Relaxed crystal structures

DyMgAl (P-62m), relaxed in r2SCAN:
{"group": "P-62m", "cell": {"a": 7.333, "c": 4.543}, "sites": [["Dy", "3f", 0.4337, 0, 0], ["Mg", "3g", 0.7592, 0, 0.5], ["Al", "1a", 0, 0, 0], ["Al", "2d", "1/3", "2/3", 0.5]]}

Y4MgIr (F-43m), relaxed in r2SCAN:
{"group": "F-43m", "cell": {"a": 13.793}, "sites": [["Y", "16e", 0.0953, 0.0953, 0.0953], ["Y", "24f", 0.3124, 0, 0], ["Y", "24g", 0.5616, 0.25, 0.25], ["Mg", "16e", 0.3288, 0.3288, 0.3288], ["Ir", "16e", 0.8906, 0.8906, 0.8906]]}

Cu3Mg2SbO6 (R-3c), relaxed in r2SCAN:
{"group": "R-3c", "cell": {"a": 5.351, "c": 34.383}, "sites": [["Cu", "18e", 0.3482, 0, 0.25], ["Mg", "12c", 0, 0, 0.1671], ["Sb", "6b", 0, 0, 0], ["O", "36f", 0.0012, 0.3203, 0.5299]]}

Mg2WPt9 (P4/mmm), relaxed in r2SCAN:
{"group": "P4/mmm", "cell": {"a": 3.934, "c": 11.779}, "sites": [["Mg", "2g", 0, 0, 0.3386], ["W", "1a", 0, 0, 0], ["Pt", "1c", 0.5, 0.5, 0], ["Pt", "2e", 0, 0.5, 0.5], ["Pt", "2h", 0.5, 0.5, 0.3325], ["Pt", "4i", 0, 0.5, 0.1619]]}
